Relaxed structures from a DFT study of these cases:
- Sn on In's site with added H near the interface of amorphous Al2O3 on bixbyite In2O3(001)
- Sn on In's site near the interface of amorphous Al2O3 on bixbyite In2O3(001)

They can include metastable forms and reference structures, such as a clean host or a free molecule. Learned potentials proposed many of the starting structures, and made any amorphous part.

A periodic cell (Al44HIn47O138Sn), relaxed in r2SCAN:
231
Lattice="10.1571 0 0 0 10.1571 0 0 0 26.5713" pbc="T T T"
O 6.483 4.031 0.129
O 1.957 4.521 0.262
O 3.878 9.478 0.346
In 2.675 7.774 0.95
In 7.873 2.697 1.121
In 0.083 4.964 1.084
In 7.602 7.76 1.144
In 0.212 9.837 1.066
In 2.705 2.794 1.235
In 5.288 0.576 1.252
In 5.348 5.438 1.261
O 9.314 1.245 2.096
O 1.2 6.442 2.139
O 6.309 9.1 2.136
O 4.2 4.037 2.233
O 4.006 6.796 2.333
O 1.72 9.174 2.412
O 3.66 1.342 2.548
O 8.738 4.137 2.483
O 6.795 6.341 2.526
O 9.075 8.663 2.469
O 6.503 1.742 2.629
O 1.367 3.639 2.679
In 7.827 0.123 3.33
In 2.657 5.247 3.318
In 9.977 2.674 3.686
In 0.483 7.765 3.654
In 5.522 7.76 3.673
In 4.914 2.678 3.77
In 2.665 0.155 3.996
In 7.792 5.223 4.065
O 1.35 1.705 4.836
O 6.444 3.675 4.834
O 9.111 6.807 4.8
O 4.006 8.723 4.757
O 8.746 1.267 4.877
O 3.655 4.137 4.911
O 1.732 6.357 4.881
O 6.795 9.187 4.858
O 6.322 6.434 5.239
O 1.254 9.111 5.214
O 4.099 1.332 5.284
O 9.21 4.028 5.263
In 0.16 0.499 6.236
In 2.682 2.705 6.235
In 7.781 2.691 6.24
In 5.222 4.893 6.249
In 0.165 5.58 6.226
In 2.679 7.773 6.221
In 7.764 7.771 6.213
In 5.232 9.96 6.213
O 6.343 1.351 7.187
O 1.264 4.044 7.222
O 4.101 6.431 7.195
O 9.193 9.115 7.179
O 3.654 9.199 7.546
O 1.717 1.284 7.591
O 6.803 4.114 7.568
O 8.738 6.349 7.551
O 1.35 6.81 7.65
O 6.423 8.737 7.627
O 9.117 1.732 7.663
O 4.024 3.656 7.68
In 7.765 0.151 8.409
In 2.68 5.233 8.46
In 4.888 7.771 8.747
In 0.498 2.708 8.798
In 5.562 2.685 8.781
In 9.969 7.777 8.762
In 2.685 0.164 9.104
In 7.789 5.224 9.099
O 6.774 1.242 9.943
O 4.01 1.724 9.947
O 9.12 3.659 9.934
O 6.444 6.807 9.854
O 1.354 8.756 9.879
O 8.743 9.202 9.943
O 1.699 4.128 10.013
O 3.685 6.364 9.953
O 6.369 4.035 10.304
O 9.213 6.423 10.314
O 4.116 9.142 10.305
O 1.253 1.35 10.368
In 5.181 0.505 11.345
In 7.762 2.645 11.272
In 5.276 5.58 11.28
In 2.739 7.821 11.289
In 7.766 7.771 11.278
In 0.149 9.961 11.322
In 2.654 2.675 11.362
In 0.105 4.905 11.395
O 4.145 4.008 12.172
O 1.423 6.428 12.221
O 6.297 9.089 12.239
O 9.188 1.324 12.366
O 6.402 1.75 12.648
O 6.874 6.313 12.619
O 8.601 3.957 12.729
O 4.121 6.865 12.681
O 9.099 8.745 12.668
O 1.685 9.146 12.675
O 1.317 3.655 12.784
O 3.598 1.295 12.865
H 9.479 6.07 13.032
In 7.697 0.106 13.42
In 2.772 5.275 13.359
In 0.373 7.609 13.775
In 4.926 2.733 13.85
In 9.958 2.69 13.931
In 5.537 7.768 13.931
Sn 8.023 5.413 14.102
In 2.536 0.029 14.291
O 3.881 4.311 14.815
O 6.937 9.023 14.923
O 8.848 7.036 15.047
O 4.148 9.019 15.027
O 1.045 1.4 15.092
O 6.787 3.579 15.055
O 8.671 1.132 15.211
O 5.751 1.285 15.248
O 6.263 6.108 15.17
O 2.095 6.292 15.219
O 9.362 4.287 15.292
O 1.058 8.87 15.435
Al 7.235 1.998 15.788
Al 7.932 8.159 16.032
Al 4.757 0.134 16.108
Al 10.13 0.161 16.112
Al 6.064 4.727 16.217
O 3.309 1.138 16.277
Al 3.054 4.944 16.272
O 1.598 3.876 16.393
Al 1.674 7.351 16.638
Al 1.903 2.092 16.73
Al 0.072 4.819 16.729
O 9.106 9.096 16.992
O 4.661 4.106 17.109
O 0.153 6.529 17.243
O 7.466 4.89 17.394
O 6.975 7.608 17.378
O 0.618 1.09 17.542
O 7.305 2.073 17.556
O 2.877 6.151 17.608
O 5.564 9.911 17.606
O 1.475 8.544 18.013
O 9.772 3.943 18.298
Al 8.002 3.486 18.414
Al 7.556 6.332 18.411
Al 9.888 8.124 18.383
O 2.459 2.798 18.454
Al 4.184 3.219 18.549
Al 5.83 8.315 18.618
Al 6.518 0.827 18.722
O 4.127 8.009 19.007
Al 0.752 0.709 19.279
Al 1.098 3.593 19.349
O 5.021 1.835 19.385
Al 3.349 6.234 19.385
O 6.198 6.613 19.438
O 8.882 6.956 19.447
Al 2.586 8.733 19.365
O 4.286 4.582 19.65
O 6.816 9.422 19.618
O 9.756 9.527 19.638
O 6.936 3.924 19.724
O 2.458 0.288 19.771
O 7.728 1.458 20.041
O 0.301 2.202 20.166
O 1.882 4.883 20.252
O 2.072 7.328 20.282
Al 5.936 5.32 20.609
Al 8.241 9.837 20.671
Al 3.934 1.029 20.775
Al 6.486 2.576 20.914
O 4.266 6.269 21.222
Al 8.559 6.785 21.256
Al 3.68 4.259 21.416
O 3.098 2.491 21.51
Al 9.258 2.276 21.557
Al 1.656 6.177 21.636
O 5.538 1.231 21.735
O 7.303 5.681 21.75
O 5.44 3.951 21.788
O 7.899 8.374 21.805
O 3.739 9.504 21.773
O 9.169 0.548 22.023
O 10.046 6.121 22
O 7.754 2.955 22.107
Al 3.989 7.729 22.203
O 0.145 3.396 22.5
O 2.488 4.688 22.697
Al 1.826 2.867 22.815
O 1.494 0.983 22.944
O 2.391 7.368 22.857
Al 6.938 4.241 23.09
Al 2.936 0.007 23.203
Al 6.947 8.298 23.348
Al 0.007 0.089 23.404
Al 9.955 4.96 23.403
Al 5.737 1.194 23.48
O 5.222 7.745 23.493
O 0.11 8.584 23.956
O 6.906 10.027 23.983
O 4.114 0.929 24.123
O 6.168 2.738 24.168
O 8.434 4.674 24.175
O 6.124 5.396 24.175
O 7.952 7.378 24.442
Al 1.755 7.716 24.539
O 1.658 3.16 24.597
O 0.851 5.887 24.562
O 2.499 9.362 24.658
O 9.496 1.065 24.786
Al 4.833 6.365 24.895
Al 2.328 4.88 25.147
O 4.11 4.593 25.308
Al 7.492 5.798 25.268
Al 7.93 0.359 25.379
O 3.136 6.819 25.442
Al 9.453 7.776 25.397
Al 0.473 2.262 25.577
Al 5.273 3.279 25.579
Al 3.235 0.482 25.751
O 6.023 6.741 26.293
O 0.882 8.082 26.326
O 8.615 9.154 26.31
O 4.226 2.015 26.435
O 1.599 1.18 26.529
O 6.946 1.178 26.522
O 8.794 6.345 26.548
O 9.591 3.232 26.562

A periodic cell (Al44HIn47O138Sn, charge +2), relaxed in r2SCAN:
231
Lattice="10.1571 0 0 0 10.1571 0 0 0 26.5713" pbc="T T T"
O 6.502 4.051 0.112
O 1.974 4.529 0.292
O 3.888 9.487 0.34
In 2.69 7.785 0.95
In 7.884 2.709 1.109
In 0.088 4.976 1.082
In 7.61 7.768 1.141
In 0.223 9.844 1.06
In 5.303 0.581 1.24
In 2.715 2.789 1.239
In 5.358 5.443 1.258
O 9.323 1.251 2.09
O 1.209 6.447 2.14
O 6.317 9.106 2.138
O 4.216 4.038 2.229
O 4.016 6.8 2.336
O 1.729 9.177 2.411
O 3.677 1.34 2.546
O 8.752 4.139 2.482
O 6.806 6.346 2.527
O 9.084 8.667 2.469
O 6.519 1.749 2.622
O 1.386 3.634 2.691
In 7.836 0.127 3.314
In 2.669 5.249 3.301
In 0.491 7.766 3.641
In 9.989 2.67 3.671
In 5.533 7.759 3.661
In 4.931 2.677 3.753
In 2.679 0.151 3.981
In 7.804 5.223 4.053
O 1.359 1.694 4.832
O 6.457 3.672 4.833
O 9.126 6.805 4.808
O 4.022 8.721 4.761
O 8.758 1.258 4.874
O 3.668 4.138 4.907
O 1.746 6.349 4.881
O 6.812 9.188 4.862
O 6.336 6.435 5.243
O 1.266 9.1 5.214
O 4.117 1.33 5.28
O 9.218 4.022 5.262
In 0.168 0.484 6.208
In 2.697 2.697 6.202
In 7.793 2.682 6.214
In 5.236 4.888 6.221
In 0.179 5.573 6.202
In 2.691 7.766 6.198
In 7.777 7.77 6.196
In 5.249 9.956 6.192
O 6.359 1.341 7.188
O 1.276 4.034 7.208
O 4.121 6.424 7.197
O 9.209 9.108 7.199
O 3.67 9.185 7.546
O 1.733 1.268 7.582
O 6.812 4.103 7.568
O 8.755 6.35 7.566
O 6.446 8.731 7.639
O 9.124 1.718 7.654
O 4.035 3.645 7.671
O 1.366 6.802 7.652
In 7.781 0.146 8.391
In 2.701 5.222 8.403
In 0.517 2.68 8.742
In 5.58 2.676 8.743
In 4.898 7.768 8.72
In 9.981 7.767 8.74
In 2.701 0.148 9.079
In 7.79 5.22 9.072
O 6.802 1.237 9.946
O 4.036 1.709 9.931
O 9.14 3.636 9.907
O 6.437 6.8 9.875
O 1.354 8.737 9.896
O 1.739 4.108 9.979
O 3.67 6.345 9.954
O 8.758 9.207 9.978
O 6.389 4.032 10.31
O 9.211 6.414 10.341
O 4.13 9.128 10.308
O 1.262 1.336 10.362
In 7.785 2.656 11.239
In 5.262 5.566 11.243
In 2.739 7.797 11.243
In 7.767 7.777 11.244
In 5.215 0.504 11.303
In 2.682 2.655 11.31
In 0.166 4.862 11.263
In 0.159 9.955 11.31
O 4.15 4.004 12.17
O 6.324 9.093 12.24
O 1.303 6.399 12.274
O 9.194 1.332 12.376
O 6.431 1.791 12.645
O 1.333 3.639 12.739
O 8.692 4.105 12.684
O 6.888 6.304 12.659
O 4.085 6.843 12.672
O 9.14 8.655 12.749
O 1.757 9.179 12.656
O 3.615 1.299 12.84
In 2.756 5.235 13.336
In 7.693 0.133 13.413
In 4.891 2.714 13.836
In 0.681 7.702 13.805
In 9.993 2.712 13.906
H 8.535 7.633 13.935
In 5.496 7.779 13.91
Sn 7.792 5.202 14.13
In 2.566 0.106 14.292
O 8.806 7.042 14.697
O 3.845 4.306 14.815
O 7.001 8.938 14.869
O 4.15 9.031 15.002
O 1.026 1.419 15.078
O 6.723 3.571 15.065
O 8.656 1.145 15.196
O 5.749 1.24 15.206
O 9.294 4.318 15.244
O 6.237 6.086 15.219
O 2.033 6.358 15.158
O 1.076 8.928 15.464
Al 7.207 1.964 15.79
Al 7.936 8.119 16.048
Al 4.736 0.13 16.114
Al 10.114 0.185 16.102
O 3.296 1.158 16.243
O 1.527 3.87 16.325
Al 6.018 4.716 16.308
Al 3.009 4.902 16.276
Al 1.875 2.098 16.735
Al 10.154 4.784 16.719
Al 1.61 7.307 16.676
O 9.097 9.083 16.942
O 4.595 4.093 17.123
O 10.154 6.53 17.081
O 7.456 4.848 17.403
O 7.011 7.553 17.378
O 0.599 1.081 17.536
O 7.243 2.062 17.536
O 2.761 6.105 17.588
O 5.569 9.869 17.574
O 1.409 8.475 18.043
O 9.733 3.919 18.278
O 2.405 2.821 18.418
Al 7.574 6.283 18.449
Al 9.819 8.177 18.416
Al 7.972 3.417 18.461
Al 4.134 3.203 18.582
Al 5.813 8.275 18.622
Al 6.462 0.811 18.725
O 4.088 7.964 18.931
Al 0.731 0.727 19.294
O 4.957 1.795 19.348
Al 1.06 3.613 19.352
Al 3.255 6.19 19.401
O 6.193 6.607 19.426
Al 2.575 8.723 19.364
O 8.897 6.953 19.454
O 6.78 9.413 19.616
O 9.7 9.568 19.618
O 2.432 0.283 19.745
O 6.894 3.942 19.72
O 4.236 4.571 19.665
O 7.684 1.485 19.982
O 0.279 2.223 20.17
O 1.813 4.951 20.179
O 2.081 7.352 20.321
Al 5.924 5.355 20.64
Al 8.2 9.862 20.682
Al 3.931 1.019 20.784
Al 6.501 2.596 20.931
O 4.281 6.274 21.224
Al 8.57 6.803 21.29
Al 3.72 4.248 21.45
O 3.103 2.496 21.497
Al 9.297 2.299 21.614
O 5.551 1.243 21.721
O 7.31 5.695 21.745
Al 1.651 6.185 21.662
O 5.458 3.959 21.798
O 7.892 8.393 21.803
O 3.734 9.513 21.757
O 9.16 0.564 22.014
O 10.048 6.132 22.024
O 7.779 2.978 22.094
Al 3.991 7.732 22.21
O 0.168 3.416 22.526
O 2.48 4.696 22.642
Al 1.844 2.876 22.829
O 1.49 0.991 22.925
O 2.402 7.371 22.874
Al 6.955 4.248 23.11
Al 2.93 0.01 23.2
Al 0.005 0.091 23.402
Al 9.965 4.974 23.434
Al 6.946 8.309 23.362
Al 5.738 1.2 23.478
O 5.222 7.762 23.496
O 0.113 8.588 23.951
O 6.912 10.042 23.978
O 4.11 0.944 24.104
O 6.176 2.749 24.154
O 8.439 4.678 24.185
O 6.131 5.414 24.169
O 7.958 7.384 24.441
O 1.686 3.174 24.605
O 0.875 5.886 24.574
Al 1.763 7.727 24.556
O 2.5 9.375 24.658
O 9.504 1.081 24.775
Al 4.841 6.378 24.9
Al 2.342 4.896 25.19
O 4.12 4.603 25.298
Al 7.492 5.804 25.282
Al 7.939 0.375 25.377
Al 9.453 7.792 25.399
O 3.144 6.828 25.46
Al 0.488 2.271 25.576
Al 5.283 3.288 25.575
Al 3.243 0.493 25.749
O 6.032 6.752 26.296
O 0.888 8.09 26.324
O 8.62 9.17 26.309
O 4.236 2.023 26.427
O 1.608 1.188 26.528
O 6.951 1.198 26.512
O 8.803 6.356 26.549
O 9.607 3.245 26.557

A periodic cell (Al44HIn47O138Sn, charge +2), relaxed in r2SCAN:
231
Lattice="10.1571 0 0 0 10.1571 0 0 0 26.5713" pbc="T T T"
O 6.508 4.046 0.112
O 1.974 4.538 0.275
O 3.885 9.483 0.339
In 2.683 7.784 0.944
In 7.881 2.706 1.109
In 0.089 4.974 1.073
In 7.603 7.766 1.132
In 0.216 9.845 1.057
In 5.296 0.583 1.239
In 2.71 2.798 1.226
In 5.348 5.44 1.244
O 9.316 1.252 2.091
O 1.198 6.45 2.135
O 6.312 9.108 2.129
O 4.206 4.043 2.226
O 4.006 6.801 2.326
O 1.719 9.178 2.406
O 3.664 1.347 2.539
O 8.742 4.145 2.478
O 6.79 6.35 2.518
O 9.072 8.671 2.462
O 6.507 1.754 2.621
O 1.375 3.639 2.677
In 7.825 0.132 3.31
In 2.654 5.256 3.295
In 0.474 7.772 3.635
In 5.513 7.77 3.648
In 9.973 2.684 3.665
In 4.914 2.685 3.75
In 2.656 0.166 3.973
In 7.785 5.234 4.043
O 1.337 1.71 4.828
O 6.432 3.691 4.83
O 9.1 6.82 4.803
O 3.999 8.733 4.75
O 8.734 1.277 4.871
O 3.646 4.15 4.904
O 1.724 6.358 4.875
O 6.786 9.204 4.852
O 6.31 6.449 5.234
O 1.241 9.118 5.204
O 4.087 1.347 5.276
O 9.196 4.038 5.257
In 0.142 0.504 6.202
In 2.669 2.715 6.202
In 7.766 2.704 6.208
In 5.208 4.91 6.218
In 0.149 5.593 6.195
In 2.662 7.784 6.186
In 7.744 7.787 6.188
In 5.22 9.972 6.18
O 6.324 1.367 7.177
O 1.242 4.054 7.209
O 4.087 6.445 7.194
O 9.172 9.132 7.175
O 3.63 9.211 7.534
O 1.694 1.295 7.582
O 6.783 4.124 7.571
O 8.72 6.368 7.564
O 1.329 6.826 7.639
O 6.404 8.754 7.626
O 9.09 1.748 7.656
O 4.003 3.672 7.671
In 7.738 0.175 8.37
In 2.661 5.248 8.397
In 0.476 2.711 8.746
In 5.548 2.7 8.739
In 4.845 7.802 8.713
In 9.941 7.791 8.724
In 2.66 0.168 9.072
In 7.753 5.25 9.077
O 6.381 6.825 9.846
O 6.764 1.27 9.944
O 3.995 1.737 9.92
O 9.104 3.669 9.947
O 1.308 8.759 9.882
O 8.71 9.235 9.928
O 1.696 4.139 9.982
O 3.597 6.386 9.952
O 6.353 4.064 10.32
O 9.167 6.444 10.349
O 4.071 9.15 10.31
O 1.225 1.368 10.356
In 5.181 5.594 11.21
In 7.707 7.831 11.209
In 5.168 0.531 11.288
In 2.645 2.681 11.307
In 7.738 2.692 11.253
In 0.144 4.903 11.279
In 2.667 7.826 11.271
In 0.11 9.988 11.273
O 4.096 4.03 12.157
O 6.259 9.13 12.228
O 1.23 6.422 12.345
O 9.145 1.381 12.353
O 6.788 6.368 12.577
O 9.073 8.757 12.643
O 6.4 1.816 12.651
O 4.033 6.869 12.67
O 1.663 9.184 12.656
O 3.577 1.288 12.828
O 1.307 3.654 12.756
O 8.704 4.164 12.791
In 7.665 0.114 13.405
In 2.729 5.269 13.381
In 4.851 2.702 13.816
In 0.4 7.742 13.774
In 10.007 2.639 13.872
In 5.462 7.814 13.887
Sn 7.744 5.397 14.033
In 2.541 0.054 14.278
O 3.874 4.261 14.8
O 8.864 6.868 14.824
O 6.989 8.915 14.865
O 4.136 9.026 15.013
O 1.036 1.394 15.088
O 6.908 3.573 15.13
O 8.662 1.106 15.185
O 5.726 1.258 15.2
O 6.182 6.047 15.188
O 2.159 6.28 15.236
O 1.081 8.877 15.428
O 9.402 4.148 15.457
Al 7.206 1.895 15.798
H 8.515 3.88 15.751
Al 7.986 8.033 15.963
Al 4.736 0.123 16.117
Al 10.132 0.146 16.112
O 3.299 1.131 16.264
Al 6.097 4.689 16.321
Al 3.094 4.918 16.279
O 1.629 3.86 16.387
Al 1.707 7.308 16.664
Al 1.906 2.079 16.766
Al 0.169 4.783 16.883
O 9.127 9.018 16.911
O 4.665 4.068 17.116
O 0.133 6.516 17.185
O 7.045 7.514 17.336
O 7.542 4.812 17.417
O 0.607 1.069 17.542
O 7.295 2.04 17.537
O 2.859 6.1 17.629
O 5.609 9.868 17.556
O 1.478 8.509 18.008
O 9.807 3.901 18.377
Al 7.61 6.27 18.438
Al 9.886 8.123 18.384
O 2.455 2.781 18.464
Al 8.033 3.363 18.52
Al 4.183 3.195 18.581
Al 5.869 8.267 18.589
Al 6.5 0.8 18.72
O 4.148 7.987 18.953
Al 0.762 0.688 19.293
O 5.001 1.785 19.35
Al 1.138 3.553 19.443
Al 3.361 6.213 19.412
O 6.22 6.588 19.406
O 8.923 6.935 19.448
Al 2.614 8.714 19.355
O 6.835 9.405 19.592
O 9.743 9.523 19.605
O 2.466 0.267 19.75
O 6.919 3.928 19.724
O 4.295 4.566 19.658
O 7.731 1.496 19.966
O 0.32 2.163 20.205
O 1.904 4.885 20.269
O 2.101 7.321 20.283
Al 5.951 5.333 20.628
Al 8.248 9.83 20.668
Al 3.951 1.01 20.78
Al 6.514 2.584 20.932
O 4.304 6.281 21.208
Al 8.592 6.785 21.277
Al 3.714 4.245 21.437
O 3.116 2.485 21.496
Al 9.316 2.275 21.626
O 5.572 1.228 21.717
O 7.33 5.68 21.738
Al 1.682 6.178 21.66
O 5.467 3.95 21.795
O 7.912 8.373 21.793
O 3.754 9.507 21.76
O 9.172 0.539 22.014
O 10.074 6.119 22.009
O 7.795 2.959 22.098
Al 4.016 7.733 22.208
O 0.193 3.412 22.517
O 2.533 4.686 22.706
Al 1.868 2.867 22.844
O 1.5 0.983 22.928
O 2.418 7.373 22.856
Al 6.963 4.236 23.106
Al 2.941 0.003 23.196
Al 0.019 0.078 23.405
Al 9.976 4.969 23.424
Al 6.966 8.3 23.352
Al 5.749 1.19 23.476
O 5.243 7.752 23.491
O 0.124 8.575 23.946
O 6.923 10.031 23.973
O 4.118 0.939 24.101
O 6.185 2.738 24.154
O 8.45 4.669 24.178
O 6.141 5.402 24.165
O 7.972 7.372 24.433
Al 1.771 7.718 24.544
O 1.69 3.159 24.615
O 0.879 5.887 24.564
O 2.506 9.367 24.653
O 9.508 1.073 24.77
Al 4.852 6.37 24.895
Al 2.356 4.891 25.165
O 4.137 4.6 25.323
Al 7.503 5.795 25.275
Al 7.942 0.368 25.374
O 3.153 6.822 25.439
Al 9.464 7.78 25.396
Al 0.486 2.263 25.577
Al 5.293 3.278 25.576
Al 3.243 0.488 25.746
O 6.04 6.749 26.288
O 0.894 8.085 26.319
O 8.626 9.161 26.302
O 4.237 2.018 26.424
O 1.606 1.179 26.528
O 6.952 1.19 26.51
O 8.807 6.35 26.546
O 9.606 3.237 26.558

A periodic cell (Al44HIn47O138Sn, charge +2), relaxed in r2SCAN:
231
Lattice="10.1571 0 0 0 10.1571 0 0 0 26.5713" pbc="T T T"
O 6.506 4.053 0.114
O 1.977 4.539 0.29
O 3.887 9.49 0.345
In 2.688 7.788 0.943
In 7.886 2.712 1.106
In 0.088 4.982 1.074
In 7.603 7.772 1.134
In 0.219 9.848 1.057
In 5.301 0.59 1.239
In 2.712 2.797 1.233
In 5.35 5.446 1.25
O 9.321 1.257 2.093
O 1.201 6.453 2.142
O 6.314 9.114 2.135
O 4.21 4.048 2.23
O 4.009 6.808 2.334
O 1.722 9.183 2.411
O 3.671 1.351 2.545
O 8.747 4.149 2.48
O 6.795 6.355 2.522
O 9.075 8.676 2.467
O 6.513 1.76 2.622
O 1.382 3.642 2.689
In 7.829 0.138 3.31
In 2.658 5.261 3.298
In 0.481 7.778 3.636
In 4.923 2.69 3.749
In 9.977 2.689 3.666
In 5.516 7.776 3.651
In 2.665 0.168 3.974
In 7.795 5.24 4.043
O 1.345 1.714 4.831
O 6.443 3.694 4.833
O 9.11 6.825 4.804
O 4.007 8.739 4.759
O 8.739 1.283 4.872
O 3.657 4.158 4.905
O 1.735 6.366 4.885
O 6.792 9.211 4.858
O 6.32 6.454 5.232
O 1.249 9.122 5.211
O 4.098 1.351 5.278
O 9.203 4.044 5.264
In 0.149 0.51 6.196
In 2.683 2.72 6.195
In 7.773 2.708 6.213
In 5.223 4.913 6.211
In 0.158 5.601 6.2
In 2.673 7.794 6.195
In 7.75 7.792 6.184
In 5.228 9.976 6.189
O 6.33 1.372 7.186
O 1.264 4.064 7.206
O 4.116 6.458 7.196
O 9.176 9.146 7.173
O 3.645 9.214 7.549
O 1.711 1.293 7.582
O 6.788 4.133 7.58
O 8.727 6.384 7.557
O 6.416 8.751 7.637
O 9.099 1.748 7.655
O 4.023 3.672 7.662
O 1.342 6.833 7.655
In 7.744 0.176 8.377
In 2.708 5.262 8.376
In 0.498 2.703 8.722
In 4.864 7.808 8.739
In 9.952 7.838 8.715
In 5.554 2.712 8.752
In 2.678 0.178 9.084
In 7.741 5.285 9.071
O 6.781 1.286 9.939
O 4.002 1.75 9.94
O 9.142 3.706 9.906
O 1.775 4.116 9.944
O 6.396 6.841 9.904
O 1.322 8.783 9.897
O 3.62 6.391 9.964
O 8.713 9.259 9.955
O 6.385 4.078 10.343
O 9.175 6.509 10.3
O 4.094 9.168 10.322
O 1.222 1.384 10.367
In 0.259 5.022 11.061
In 7.79 2.687 11.213
In 5.188 0.552 11.306
In 2.633 2.67 11.349
In 5.208 5.6 11.272
In 2.697 7.849 11.284
In 7.722 7.832 11.278
In 0.112 10.012 11.299
O 4.06 4.04 12.167
O 1.236 6.449 12.309
O 6.272 9.149 12.253
O 9.165 1.462 12.42
O 6.424 1.863 12.624
O 8.706 4.456 12.623
O 6.809 6.346 12.696
O 4.032 6.875 12.693
O 9.083 8.81 12.67
O 1.671 9.188 12.673
O 1.17 3.692 12.752
O 3.589 1.306 12.854
H 9.601 4.328 12.994
In 2.697 5.277 13.383
In 7.644 0.161 13.45
In 4.883 2.731 13.844
In 0.394 7.739 13.787
In 5.502 7.783 13.92
In 10.081 2.54 14.063
Sn 7.781 5.372 14.244
In 2.597 0.003 14.292
O 3.814 4.253 14.802
O 8.847 6.962 14.846
O 6.983 8.962 14.9
O 4.183 9.026 15.021
O 1.112 1.283 15.144
O 6.748 3.613 15.058
O 8.705 1.147 15.223
O 5.811 1.25 15.172
O 9.322 4.234 15.199
O 2.072 6.241 15.224
O 6.143 6.104 15.275
O 1.098 8.825 15.461
Al 7.249 2.003 15.787
Al 7.979 8.084 15.996
Al 4.807 0.134 16.105
Al 0.032 0.089 16.17
O 3.376 1.154 16.279
O 1.538 3.786 16.332
Al 6.016 4.705 16.336
Al 3.004 4.869 16.277
Al 0.017 4.735 16.702
Al 1.633 7.249 16.677
Al 1.943 2.042 16.795
O 9.13 9.035 16.956
O 4.603 4.048 17.118
O 0.059 6.457 17.159
O 7.485 4.833 17.394
O 7.057 7.551 17.368
O 7.258 2.061 17.533
O 0.648 1.034 17.575
O 2.799 6.059 17.618
O 5.614 9.863 17.57
O 1.44 8.452 18.029
O 9.754 3.875 18.276
Al 7.605 6.278 18.433
Al 9.856 8.122 18.423
O 2.435 2.797 18.451
Al 7.995 3.401 18.468
Al 4.163 3.182 18.591
Al 5.851 8.262 18.603
Al 6.492 0.796 18.726
O 4.124 7.956 18.927
Al 0.752 0.695 19.333
Al 2.604 8.702 19.347
O 4.988 1.778 19.362
Al 1.079 3.593 19.362
Al 3.298 6.177 19.403
O 6.214 6.582 19.407
O 8.913 6.927 19.469
O 6.804 9.398 19.62
O 9.73 9.527 19.633
O 6.912 3.924 19.72
O 4.267 4.552 19.669
O 2.459 0.256 19.758
O 7.712 1.473 19.981
O 0.302 2.202 20.188
O 1.843 4.915 20.21
O 2.106 7.331 20.311
Al 5.942 5.336 20.629
Al 8.223 9.838 20.683
Al 3.953 1 20.791
Al 6.515 2.579 20.93
O 4.301 6.265 21.218
Al 8.58 6.786 21.292
Al 3.729 4.232 21.45
O 3.121 2.477 21.508
Al 9.309 2.285 21.619
O 5.57 1.227 21.727
O 7.319 5.681 21.747
Al 1.667 6.17 21.657
O 5.471 3.944 21.799
O 7.905 8.376 21.81
O 3.755 9.502 21.77
O 9.171 0.549 22.018
O 10.063 6.119 22.025
O 7.79 2.964 22.097
Al 4.003 7.721 22.206
O 0.18 3.404 22.535
O 2.506 4.683 22.665
Al 1.859 2.865 22.835
O 1.5 0.981 22.931
O 2.412 7.36 22.869
Al 6.961 4.24 23.105
Al 2.942 0 23.203
Al 0.016 0.081 23.406
Al 9.973 4.965 23.433
Al 6.954 8.3 23.362
Al 5.746 1.191 23.483
O 5.231 7.749 23.497
O 0.12 8.577 23.953
O 6.917 10.031 23.983
O 4.117 0.937 24.111
O 6.185 2.739 24.16
O 8.446 4.67 24.186
O 6.136 5.4 24.173
O 7.964 7.374 24.444
Al 1.768 7.718 24.549
O 1.696 3.164 24.613
O 0.879 5.881 24.576
O 2.503 9.368 24.661
O 9.51 1.073 24.778
Al 4.847 6.376 24.895
Al 2.349 4.892 25.182
O 4.127 4.603 25.312
Al 7.498 5.794 25.281
Al 7.942 0.371 25.377
Al 9.459 7.784 25.4
O 3.15 6.826 25.457
Al 0.49 2.267 25.575
Al 5.29 3.287 25.573
Al 3.244 0.491 25.749
O 6.035 6.754 26.294
O 0.889 8.087 26.327
O 8.623 9.164 26.308
O 4.239 2.025 26.43
O 1.608 1.185 26.532
O 6.958 1.194 26.516
O 9.612 3.243 26.559
O 8.804 6.352 26.552
